Relaxed structures from a DFT study of an adlayer of SiH3 on Si-terminated IrSi(011) (axes b < a < c)

They can include metastable forms and reference structures, such as a clean host or a free molecule. Learned potentials proposed many of the starting structures, and made any amorphous part.

A slab (H48Ir48Si64), relaxed in rev-vdW-DF2 with the first 48 atoms held:
160
Lattice="13.176 0 0 -5.5698 11.9409 0 0 0 25" pbc="T T F"
Si 6.923 2.416 6
Si -0.296 2.818 6
Si 2.237 5.401 6
Si 8.194 5.803 6
Si -2.449 8.386 6
Si 3.507 8.788 6
Si 6.04 11.371 6
Si -1.179 11.774 6
Ir 0.398 0.6 6.788
Ir 4.62 2.107 6.788
Ir 8.888 3.585 6.788
Ir -0.066 5.092 6.788
Ir 4.201 6.571 6.788
Ir 8.423 8.078 6.788
Ir -0.485 9.556 6.788
Ir 3.737 11.063 6.788
Ir 6.696 0.194 7.05
Ir 10.963 1.672 7.05
Ir 2.009 3.179 7.05
Ir 6.277 4.657 7.05
Ir -2.677 6.164 7.05
Ir 1.59 7.643 7.05
Ir 5.812 9.15 7.05
Ir -3.096 10.628 7.05
Si 2.703 0.961 7.837
Si 8.66 1.364 7.837
Si 11.193 3.947 7.837
Si 3.973 4.349 7.837
Si 6.506 6.932 7.837
Si -0.713 7.334 7.837
Si 1.82 9.917 7.837
Si 7.777 10.319 7.837
Si 12.434 0.724 8.916
Si 5.215 1.126 8.916
Si 7.747 3.709 8.916
Si 0.528 4.111 8.916
Si 3.061 6.694 8.916
Si 9.018 7.096 8.916
Si -1.625 9.68 8.916
Si 4.331 10.082 8.916
Ir 10.131 0.415 9.704
Ir 1.222 1.894 9.704
Ir 5.444 3.401 9.704
Ir 9.712 4.879 9.704
Ir 0.758 6.386 9.704
Ir 5.025 7.864 9.704
Ir -3.929 9.371 9.704
Ir 0.339 10.849 9.704
Ir 7.518 1.51 10.006
Ir -1.375 2.973 9.975
Ir 2.837 4.503 10.011
Ir 7.119 5.953 10.036
Ir -1.848 7.481 10.008
Ir 2.422 8.932 10.029
Ir 6.636 10.461 9.982
Ir -2.268 11.921 10.044
Si 9.52 2.663 10.649
Si 3.496 2.29 10.701
Si -1.175 5.261 10.694
Si 4.84 5.635 10.681
Si 7.314 8.263 10.679
Si 0.148 8.627 10.684
Si 2.621 11.243 10.698
Si -4.564 11.613 10.721
Si 0.062 1.987 11.801
Si 5.943 2.401 11.829
Si 8.542 4.932 11.819
Si 1.262 5.412 11.824
Si 3.831 7.937 11.808
Si -3.41 8.375 11.822
Si -0.828 10.931 11.826
Si 5.095 11.356 11.808
Ir 10.903 1.677 12.61
Ir 5.786 9.113 12.604
Ir 6.67 0.17 12.673
Ir 8.229 2.659 12.704
Ir 1.971 3.169 12.663
Ir 3.542 5.665 12.717
Ir -2.722 6.115 12.652
Ir -1.146 8.646 12.719
Ir 4.018 1.199 12.82
Ir -0.647 4.224 12.815
Ir 6.196 4.655 12.773
Ir 7.826 7.155 12.778
Ir 1.516 7.662 12.776
Ir 3.169 10.175 12.805
Ir -3.174 10.627 12.803
Ir 7.398 11.681 12.823
Si 8.929 0.584 13.726
Si 1.757 0.983 13.733
Si 4.141 3.544 13.749
Si 10.277 3.854 13.689
Si 5.569 6.911 13.67
Si 7.981 9.467 13.711
Si 0.899 9.914 13.688
Si -0.556 6.538 13.752
H 6.051 4.673 14.41
H 7.781 6.775 14.443
H 1.349 7.662 14.41
H -3.277 10.711 14.432
H 3.95 0.794 14.467
H -0.708 3.819 14.479
H 3.119 9.773 14.469
H 7.052 11.443 14.473
Si 5.7 0.906 14.619
Si 11.941 1.108 14.6
Si 7.601 3.769 14.637
Si 1.01 3.91 14.619
Si 9.501 6.842 14.604
Si 4.834 9.822 14.597
Si 2.9 6.756 14.664
Si -1.777 9.722 14.678
H 5.911 2.312 15.024
H 8.427 4.935 15.031
H 1.23 5.316 15.018
H -3.481 8.259 14.989
H -0.095 1.937 15.067
H 3.727 7.918 15.059
H -0.959 10.884 15.099
H 5.092 11.196 15.076
H 5.639 0.221 15.933
H 11.331 0.747 15.899
H 1.001 3.229 15.936
H 9.502 6.181 15.932
H 4.842 9.094 15.889
H 7.094 3.352 15.966
H 2.356 6.373 15.989
Si 5.599 6.541 16.04
H -0.234 8.559 16.037
H -2.353 9.312 15.98
Si 8.705 0.35 16.106
Si 1.709 0.616 16.111
Si 4.07 3.333 16.141
Si 10.284 3.543 16.074
H 4.443 5.57 16.057
Si -0.642 6.354 16.147
Si 7.843 9.281 16.104
Si 0.915 9.548 16.055
H 9.206 2.497 16.163
H 2.669 10.858 16.171
H -5.061 11.665 16.234
H 3.735 1.881 16.314
H -1.015 4.909 16.311
H 7.525 7.825 16.293
H 6.772 5.738 16.511
H 11.504 2.876 16.623
H 2.076 8.744 16.556
H -2.687 11.738 16.559
H 7.567 1.141 16.673
H 6.711 10.036 16.727
H 2.951 4.093 16.785
H -1.752 7.126 16.79
H -4.12 9.512 16.937
H 5.295 3.533 16.967
H 9.841 4.582 17.046
H 0.581 6.513 16.987
H 9.821 0.387 17.096
H 1.472 1.684 17.123
H 5.231 7.531 17.093
H 0.492 10.521 17.102

A slab (H48Ir48Si64), relaxed in rev-vdW-DF2 with the first 48 atoms held:
160
Lattice="13.176 0 0 -5.5698 11.9409 0 0 0 25" pbc="T T F"
Si 6.923 2.416 6
Si -0.296 2.818 6
Si 2.237 5.401 6
Si 8.194 5.803 6
Si -2.449 8.386 6
Si 3.507 8.788 6
Si 6.04 11.371 6
Si -1.179 11.774 6
Ir 0.398 0.6 6.788
Ir 4.62 2.107 6.788
Ir 8.888 3.585 6.788
Ir -0.066 5.092 6.788
Ir 4.201 6.571 6.788
Ir 8.423 8.078 6.788
Ir -0.485 9.556 6.788
Ir 3.737 11.063 6.788
Ir 6.696 0.194 7.05
Ir 10.963 1.672 7.05
Ir 2.009 3.179 7.05
Ir 6.277 4.657 7.05
Ir -2.677 6.164 7.05
Ir 1.59 7.643 7.05
Ir 5.812 9.15 7.05
Ir -3.096 10.628 7.05
Si 2.703 0.961 7.837
Si 8.66 1.364 7.837
Si 11.193 3.947 7.837
Si 3.973 4.349 7.837
Si 6.506 6.932 7.837
Si -0.713 7.334 7.837
Si 1.82 9.917 7.837
Si 7.777 10.319 7.837
Si 12.434 0.724 8.916
Si 5.215 1.126 8.916
Si 7.747 3.709 8.916
Si 0.528 4.111 8.916
Si 3.061 6.694 8.916
Si 9.018 7.096 8.916
Si -1.625 9.68 8.916
Si 4.331 10.082 8.916
Ir 10.131 0.415 9.704
Ir 1.222 1.894 9.704
Ir 5.444 3.401 9.704
Ir 9.712 4.879 9.704
Ir 0.758 6.386 9.704
Ir 5.025 7.864 9.704
Ir -3.929 9.371 9.704
Ir 0.339 10.849 9.704
Ir -1.853 7.466 9.918
Ir 7.524 1.501 10.007
Ir -1.372 2.978 10.005
Ir 2.832 4.483 9.976
Ir 7.101 5.948 9.979
Ir 2.42 8.94 9.991
Ir 6.636 10.466 9.976
Ir -2.257 11.925 9.999
Si 7.308 8.255 10.637
Si 3.517 2.274 10.684
Si 9.513 2.654 10.693
Si -1.173 5.276 10.698
Si 4.809 5.636 10.712
Si 0.107 8.621 10.711
Si 2.632 11.225 10.698
Si -4.549 11.602 10.697
Si 0.044 1.929 11.805
Si 5.992 2.355 11.817
Si 8.541 4.911 11.812
Si 1.309 5.349 11.81
Si 3.851 7.905 11.803
Si -3.37 8.314 11.792
Si -0.817 10.882 11.807
Si 5.103 11.334 11.807
Ir -2.659 6.096 12.506
Ir 5.808 9.082 12.544
Ir 6.692 0.127 12.627
Ir 10.918 1.637 12.633
Ir 2.001 3.115 12.58
Ir 6.232 4.607 12.631
Ir 1.541 7.6 12.608
Ir -3.138 10.554 12.61
Ir 7.876 7.109 12.655
Ir 4.052 1.18 12.795
Ir 8.3 2.677 12.812
Ir -0.626 4.162 12.811
Ir 3.183 10.157 12.826
Ir 7.438 11.626 12.821
Ir 3.664 5.712 12.861
Ir -1.036 8.679 12.869
Si 8.905 0.518 13.75
Si 1.837 0.761 13.697
Si 4.175 3.48 13.685
Si 10.288 3.887 13.71
Si 7.971 9.351 13.677
Si -0.522 6.471 13.757
Si 5.764 6.755 13.772
Si 0.97 9.767 13.766
H 3.992 1.13 14.488
H 8.192 2.461 14.472
H -0.795 3.962 14.474
H 3.62 5.599 14.549
H -1.214 8.379 14.525
Si 4.606 9.141 14.549
H 3.053 9.953 14.492
H 7.38 11.474 14.503
Si 5.454 0.206 14.596
Si 11.53 0.55 14.598
Si 0.783 3.209 14.581
Si 6.861 3.592 14.629
Si 2.139 6.535 14.591
Si -2.553 9.5 14.606
Si 9.129 6.453 14.682
H 8.615 5.059 14.851
H 0.109 1.945 14.982
H 1.333 5.352 14.963
H 3.91 7.898 14.959
H -3.392 8.314 15.003
H -0.866 10.932 14.997
H 5.138 11.312 14.964
H 6.025 2.442 15.068
H -2.775 6.349 15.47
H 8.27 7.167 15.7
H 5.849 0.791 15.895
H 11.882 1.119 15.918
H 1.078 3.816 15.899
H 7.374 4.137 15.903
H 2.449 7.171 15.889
H 4.989 9.722 15.85
H -2.188 10.021 15.943
H -4.232 10.873 15.952
Si 2.053 0.855 16.071
H 2.614 2.265 16.075
Si 10.221 3.63 16.103
Si 4.187 3.664 16.058
H 5.288 4.696 16.053
Si 7.965 9.716 16.058
Si 8.783 0.36 16.165
H 9.12 2.622 16.222
Si -0.652 6.344 16.208
Si 5.864 6.836 16.212
Si 0.908 9.602 16.187
H 2.937 10.839 16.328
H -0.288 8.735 16.388
H -0.983 4.912 16.462
H 6.354 8.213 16.547
H 6.767 10.421 16.61
H 3.177 0.084 16.69
H 11.425 2.963 16.686
H 3.044 4.406 16.68
H 7.655 1.099 16.806
H 4.508 6.781 16.84
H 2.075 8.918 16.818
H 6.805 5.94 16.941
H 0.657 6.535 16.904
H 10.01 0.581 16.983
H 0.883 0.964 16.992
H 4.715 2.606 16.97
H 9.806 4.742 17.006
H -1.637 7.188 16.95
H 0.616 10.832 16.977
H 8.599 8.848 17.092

A slab (H48Ir48Si64), relaxed in rev-vdW-DF2 with the first 48 atoms held:
160
Lattice="13.176 0 0 -5.5698 11.9409 0 0 0 25" pbc="T T F"
Si 6.923 2.416 6
Si -0.296 2.818 6
Si 2.237 5.401 6
Si 8.194 5.803 6
Si -2.449 8.386 6
Si 3.507 8.788 6
Si 6.04 11.371 6
Si -1.179 11.774 6
Ir 0.398 0.6 6.788
Ir 4.62 2.107 6.788
Ir 8.888 3.585 6.788
Ir -0.066 5.092 6.788
Ir 4.201 6.571 6.788
Ir 8.423 8.078 6.788
Ir -0.485 9.556 6.788
Ir 3.737 11.063 6.788
Ir 6.696 0.194 7.05
Ir 10.963 1.672 7.05
Ir 2.009 3.179 7.05
Ir 6.277 4.657 7.05
Ir -2.677 6.164 7.05
Ir 1.59 7.643 7.05
Ir 5.812 9.15 7.05
Ir -3.096 10.628 7.05
Si 2.703 0.961 7.837
Si 8.66 1.364 7.837
Si 11.193 3.947 7.837
Si 3.973 4.349 7.837
Si 6.506 6.932 7.837
Si -0.713 7.334 7.837
Si 1.82 9.917 7.837
Si 7.777 10.319 7.837
Si 12.434 0.724 8.916
Si 5.215 1.126 8.916
Si 7.747 3.709 8.916
Si 0.528 4.111 8.916
Si 3.061 6.694 8.916
Si 9.018 7.096 8.916
Si -1.625 9.68 8.916
Si 4.331 10.082 8.916
Ir 10.131 0.415 9.704
Ir 1.222 1.894 9.704
Ir 5.444 3.401 9.704
Ir 9.712 4.879 9.704
Ir 0.758 6.386 9.704
Ir 5.025 7.864 9.704
Ir -3.929 9.371 9.704
Ir 0.339 10.849 9.704
Ir 7.524 1.518 10.008
Ir -1.378 2.965 10.024
Ir 2.838 4.504 10.008
Ir 7.112 5.951 10.026
Ir -1.849 7.488 10.008
Ir 2.425 8.937 10.026
Ir 6.641 10.474 10.008
Ir -2.261 11.922 10.027
Si 3.5 2.292 10.697
Si 9.524 2.657 10.685
Si -1.185 5.275 10.698
Si 4.837 5.642 10.684
Si 7.304 8.262 10.697
Si 0.151 8.627 10.684
Si 2.617 11.247 10.697
Si -4.536 11.612 10.684
Si 0.046 1.981 11.818
Si 5.949 2.428 11.827
Si 8.536 4.966 11.818
Si 1.262 5.414 11.827
Si 3.85 7.951 11.818
Si -3.424 8.399 11.827
Si -0.837 10.936 11.819
Si 5.066 11.384 11.827
Ir 6.652 0.178 12.653
Ir 8.222 2.686 12.719
Ir 1.965 3.164 12.652
Ir 3.535 5.671 12.719
Ir -2.721 6.149 12.653
Ir -1.15 8.656 12.719
Ir 5.769 9.133 12.653
Ir 7.339 11.641 12.719
Ir 4.032 1.235 12.811
Ir 10.889 1.702 12.773
Ir -0.654 4.222 12.814
Ir 6.202 4.687 12.774
Ir 7.835 7.206 12.811
Ir 1.516 7.673 12.774
Ir 3.149 10.191 12.811
Ir -3.171 10.657 12.774
Si 8.825 0.576 13.747
Si 1.767 0.963 13.687
Si 4.139 3.561 13.747
Si 10.257 3.948 13.688
Si -0.548 6.547 13.749
Si 5.571 6.933 13.688
Si 7.942 9.532 13.747
Si 0.884 9.919 13.688
H 10.735 1.709 14.41
H 6.047 4.696 14.41
H 1.362 7.682 14.411
H -3.325 10.665 14.41
H 3.985 0.817 14.472
H -0.7 3.802 14.475
H 7.79 6.788 14.473
H 3.103 9.772 14.473
Si 5.701 0.915 14.614
Si 1.016 3.9 14.614
Si 9.505 6.886 14.614
Si 4.818 9.87 14.614
Si 12.277 0.801 14.663
Si 7.59 3.787 14.663
Si 2.905 6.773 14.662
Si -1.782 9.757 14.663
H 5.92 2.318 15.021
H 1.237 5.303 15.023
H -3.452 8.289 15.02
H 5.036 11.273 15.021
H -0.076 1.967 15.067
H 8.413 4.953 15.067
H 3.729 7.938 15.065
H -0.959 10.923 15.065
H 5.716 0.225 15.928
H 1.033 3.208 15.928
H 9.522 6.196 15.928
H 4.836 9.18 15.928
H 11.726 0.407 15.981
H 7.038 3.395 15.981
H 2.356 6.38 15.982
H -2.333 9.364 15.981
Si 8.743 0.369 16.141
Si 1.792 0.594 16.056
H 9.131 2.602 16.087
Si 4.056 3.354 16.142
Si 10.281 3.58 16.058
H 4.449 5.583 16.085
Si -0.629 6.341 16.144
Si 5.596 6.564 16.058
H -0.24 8.572 16.085
Si 7.859 9.327 16.142
Si 0.91 9.551 16.057
H -4.926 11.555 16.081
H 3.689 1.905 16.3
H -0.991 4.891 16.305
H 7.496 7.877 16.303
H 2.811 10.86 16.302
H 11.458 2.789 16.54
H 6.775 5.775 16.54
H 2.087 8.759 16.538
H -2.601 11.744 16.537
H 7.632 1.134 16.792
H 2.947 4.122 16.793
H -1.739 7.107 16.795
H 6.749 10.094 16.792
H 9.965 0.535 16.979
H 5.278 3.515 16.98
H 0.595 6.508 16.98
H -4.094 9.492 16.979
H 1.412 1.592 17.097
H 9.904 4.581 17.097
H 5.216 7.563 17.097
H 0.532 10.55 17.096
